Relaxed point defects in MgZn5O6 (C2)

Each is one defect in a periodic cell, named by the atoms that it adds and removes. Nearby atoms may have rearranged, and its site needn't be the most stable one. Unless it was free, the lattice is the bulk crystal's, which may come from another functional.

One Mg vacancy (Mg11O72Zn60, charge -2), relaxed in r2SCAN:
143
Lattice="-1.0185 2.2766 -12.2156 5.0897 -11.3831 -0.0001 -12.215 0 6.1081" pbc="T T T"
O 0.522 -1.168 -11.697
Zn 2.063 -6.858 -11.206
O -1.561 1.036 -10.553
Zn -0.009 -4.545 -10.173
Zn -5.067 2.271 -10.184
O -3.586 -1.151 -9.672
O 1.515 -7.953 -9.641
O 1.528 -3.42 -9.648
Zn 3.066 -9.121 -9.201
Zn -2.037 -6.848 -9.161
Zn -2.034 -2.252 -9.168
O -0.524 -5.683 -8.639
O -0.492 -1.154 -8.629
O -5.604 1.14 -8.646
Zn -4.06 -4.548 -8.154
Zn -4.053 0.007 -8.154
Zn 1.009 -6.824 -8.132
Zn 1.02 -2.281 -8.123
O -2.555 -7.967 -7.627
O 2.526 -5.669 -7.598
O -2.546 -3.391 -7.63
O -7.626 -1.143 -7.618
O -2.566 1.16 -7.586
Zn -1.019 -9.094 -7.121
Zn -6.136 -6.86 -7.127
Zn -1.026 -4.533 -7.113
Zn -6.097 -2.286 -7.124
Zn -1.029 0.018 -7.14
O 0.511 -7.966 -6.593
O -4.553 -5.682 -6.641
O -9.652 -3.439 -6.601
O 0.513 -3.422 -6.592
O -4.568 -1.147 -6.613
O -9.627 1.112 -6.61
Mg 2.029 -9.095 -6.089
Mg -3.073 -6.838 -6.113
Mg -8.144 -4.584 -6.109
Mg 2.026 -4.54 -6.087
Mg -3.05 -2.273 -6.108
Mg -8.13 -0.011 -6.102
O 3.543 -7.957 -5.6
O -6.465 -7.864 -5.562
O -1.55 -5.708 -5.61
O -6.63 -3.439 -5.609
O -1.538 -1.142 -5.603
O -6.613 1.122 -5.603
Zn -5.127 -9.112 -5.109
Zn -0.004 -6.809 -5.074
Zn -5.099 -4.586 -5.101
Zn -10.176 -2.287 -5.078
Zn 0.002 -2.257 -5.06
Zn -5.075 0.003 -5.084
O 1.536 -10.239 -4.58
O -3.524 -7.976 -4.592
O -8.651 -5.671 -4.57
O 1.523 -5.669 -4.581
O -3.572 -3.42 -4.609
O -8.633 -1.149 -4.592
Zn -2.019 -9.11 -4.073
Zn -7.149 -6.878 -4.109
Zn 3.048 -6.819 -4.065
Zn -2.046 -4.561 -4.077
Zn -7.122 -2.304 -4.074
Zn -12.22 0.028 -4.094
Zn -2.02 -0.005 -4.055
O -0.486 -7.976 -3.557
O -0.531 -3.436 -3.575
O -5.604 -1.153 -3.569
O -10.659 1.121 -3.553
O -5.602 -5.677 -3.543
Zn -4.093 -6.856 -3.086
Zn -4.074 -2.307 -3.062
Zn -9.155 -0.028 -3.058
Zn 1.045 -9.134 -3.022
Zn -9.163 -4.575 -3.043
Zn 1.014 -4.536 -3.035
O 2.545 -7.948 -2.557
O -2.554 -5.713 -2.555
O -2.572 -1.156 -2.56
O -7.644 -7.949 -2.518
O -7.643 -3.409 -2.526
O -7.63 1.129 -2.55
Zn -6.122 -9.108 -2.065
Zn 4.091 -9.152 -2.001
Zn -1.006 -6.828 -2.041
Zn -6.113 -4.554 -2.031
Zn -1.01 -2.238 -1.999
Zn -6.103 -0.013 -2.035
O 0.554 -1.242 -1.662
O 0.48 -10.252 -1.516
O -4.591 -7.961 -1.526
O 0.508 -5.681 -1.507
O -4.595 -3.407 -1.512
O -9.668 -1.13 -1.509
Zn -3.047 -9.086 -1.038
Zn -8.152 -6.809 -1.013
Zn 2.039 -6.845 -1.006
Zn -3.056 -4.551 -1.037
Zn -8.145 -2.264 -0.996
Zn -3.007 -0.005 -1
O -6.609 -10.24 -0.516
O 3.425 -10.145 -0.546
O -1.506 -7.975 -0.509
O -6.61 -5.687 -0.491
O -1.535 -3.446 -0.513
O -6.607 -1.146 -0.493
Mg 0.019 -9.111 0
Mg -5.094 -6.827 -0.019
Mg 0.005 -4.531 0.001
Mg -5.089 -2.275 0.002
Mg -10.182 0.019 -0.011
O -3.565 -10.241 0.483
O 1.5 -7.955 0.529
O -3.581 -5.705 0.489
O -8.671 -3.416 0.518
O -3.591 -1.158 0.508
Zn -7.133 -9.089 1.007
Zn -2.026 -6.807 1.002
Zn -7.132 -4.532 1.028
Zn -1.998 -2.234 0.995
Zn -7.126 0.016 1.027
O -0.498 -10.239 1.518
O -5.589 -7.954 1.493
O -0.508 -5.666 1.516
O -5.598 -3.403 1.515
O -10.674 -1.118 1.482
Zn -4.064 -9.098 2.019
Zn -4.071 -4.554 2.021
Zn -9.191 -2.269 2.06
O -7.629 -10.229 2.518
O -2.53 -7.959 2.525
O -7.625 -5.689 2.542
O -7.633 -1.141 2.545
Zn -6.106 -6.854 3.045
Zn -6.109 -2.292 3.062
Zn -11.212 -0.01 3.093
O -4.564 -10.232 3.528
O -4.58 -5.694 3.55
O -9.646 -3.436 3.572
Zn -8.14 -4.568 4.087
Zn -8.168 -0.007 4.083
O -6.617 -7.95 4.572
Zn -10.207 -2.233 5.123

One Zn vacancy (Mg12O72Zn59, charge -2), relaxed in r2SCAN:
143
Lattice="-1.0185 2.2766 -12.2156 5.0897 -11.3831 -0.0001 -12.215 0 6.1081" pbc="T T T"
O 0.512 -1.152 -11.702
Zn 2.033 -6.839 -11.207
O -1.537 1.127 -10.712
Zn 0.003 -4.571 -10.178
O 1.517 -7.976 -9.673
O 1.501 -3.429 -9.671
O -3.565 -1.145 -9.685
Zn 3.048 -9.129 -9.176
Zn -2.033 -2.291 -9.178
Zn -2.042 -6.844 -9.143
O -0.508 -1.14 -8.657
O -0.518 -5.696 -8.64
O -5.615 1.144 -8.639
Zn -4.078 -0.002 -8.167
Zn -4.087 -9.101 -8.12
Zn 1.026 -6.828 -8.145
Zn -4.08 -4.542 -8.149
O -2.563 -7.953 -7.605
O 2.522 -5.695 -7.625
O -2.545 -3.398 -7.634
O -7.653 -1.114 -7.611
O -2.561 1.14 -7.632
Zn -1.027 -9.086 -7.115
Zn -6.105 -6.812 -7.093
Zn -1.017 -4.536 -7.114
Zn -6.116 -2.26 -7.128
Zn -1.009 0.023 -7.138
O 0.511 -7.97 -6.611
O -4.564 -5.683 -6.638
O -9.659 -3.424 -6.585
O 0.525 -3.42 -6.605
O -4.567 -1.137 -6.632
O -9.669 1.14 -6.597
Mg 2.024 -9.106 -6.12
Mg -3.072 -6.813 -6.086
Mg -8.132 -4.551 -6.091
Mg -3.051 -2.262 -6.121
Mg -8.147 0.018 -6.098
O -6.652 -7.998 -5.619
O 3.519 -7.992 -5.602
O -1.539 -5.693 -5.597
O -6.626 -3.402 -5.623
O -1.528 -1.136 -5.622
O -6.623 1.137 -5.605
Zn -5.098 -9.067 -5.074
Zn 0.001 -6.812 -5.084
Zn -10.156 -2.268 -5.052
Zn 0.001 -2.265 -5.085
Zn -5.091 0.005 -5.101
Zn -5.106 -4.536 -5.04
O 1.534 -10.238 -4.606
O -3.534 -7.981 -4.592
O -8.669 -5.704 -4.609
O 1.536 -5.678 -4.595
O -3.54 -3.389 -4.622
O -8.647 -1.102 -4.601
Zn -2.031 -9.113 -4.06
Zn -2.061 -4.549 -4.056
Zn -12.211 0.003 -4.077
Zn -2.019 0.012 -4.089
Zn -7.11 -6.796 -4.043
Zn -7.111 -2.31 -4.033
O -5.55 -5.793 -3.703
O -0.487 -7.979 -3.565
O -0.505 -3.419 -3.566
O -5.586 -1.122 -3.585
O -10.687 1.14 -3.56
Zn 1.033 -9.135 -3.053
Zn 1.016 -4.573 -3.052
Zn -4.101 -6.806 -3.044
Zn -9.109 -4.572 -3.041
Zn -4.094 -2.325 -3.042
Zn -9.159 -0.028 -3.042
O -7.66 -7.991 -2.556
O -7.777 -3.314 -2.585
O -2.52 -1.116 -2.577
O 2.55 -7.971 -2.544
O -2.514 -5.714 -2.542
O -7.627 1.128 -2.534
Zn -6.108 -9.081 -2.041
Zn -1.006 -6.844 -2.032
Zn -11.174 -2.279 -2.037
Zn -1.04 -2.289 -2.031
Zn -6.108 -0.036 -2.036
O 0.503 -10.251 -1.519
O -4.569 -7.977 -1.509
O 0.523 -5.698 -1.511
O -4.419 -3.288 -1.464
O -9.699 -1.101 -1.487
O 0.495 -1.139 -1.515
Zn -3.053 -9.108 -1.009
Zn -8.104 -6.788 -1.032
Zn 2.055 -6.832 -1.006
Zn -3.086 -4.54 -1.038
Zn -8.13 -2.3 -1.033
Zn -3.066 -0.035 -1.03
O 3.559 -10.268 -0.519
O -6.611 -10.232 -0.502
O -1.504 -7.993 -0.502
O -1.469 -3.44 -0.499
O -6.615 -1.131 -0.482
O -6.655 -5.815 -0.343
Mg 0.001 -9.127 -0.002
Mg -5.088 -6.806 -0.02
Mg 0.024 -4.566 0.005
Mg -10.159 -4.549 -0.008
Mg -5.11 -2.302 -0.019
Mg -10.191 0.019 0.018
Mg -0.014 -0.008 -0.004
O -3.574 -10.253 0.522
O 1.507 -7.992 0.501
O -3.55 -5.709 0.508
O -8.675 -3.404 0.532
O -3.586 -1.135 0.525
Zn -7.124 -9.048 1.004
Zn -2.036 -6.832 1.013
Zn -7.118 -4.56 0.975
Zn -2.056 -2.29 0.98
Zn -7.13 0.001 1.031
O -0.511 -10.231 1.529
O -5.566 -7.968 1.528
O -0.499 -5.697 1.511
O -5.602 -3.394 1.534
O -10.691 -1.118 1.532
Zn -9.142 -6.827 2.022
Zn -4.088 -4.556 2.005
Zn -9.168 -2.279 2.046
Zn -4.083 -0.005 2.042
Zn -4.067 -9.109 2.051
O -7.618 -10.225 2.531
O -2.534 -7.969 2.547
O -7.651 -5.68 2.587
O -7.645 -1.128 2.568
Zn -6.119 -6.834 3.037
Zn -6.122 -2.294 3.055
Zn -11.204 -0.004 3.072
O -4.588 -10.241 3.58
O -4.588 -5.679 3.553
O -9.684 -3.41 3.583
Zn -8.133 -9.109 4.073
Zn -8.152 -4.552 4.097
O -6.62 -7.954 4.595
Zn -10.184 -2.261 5.11
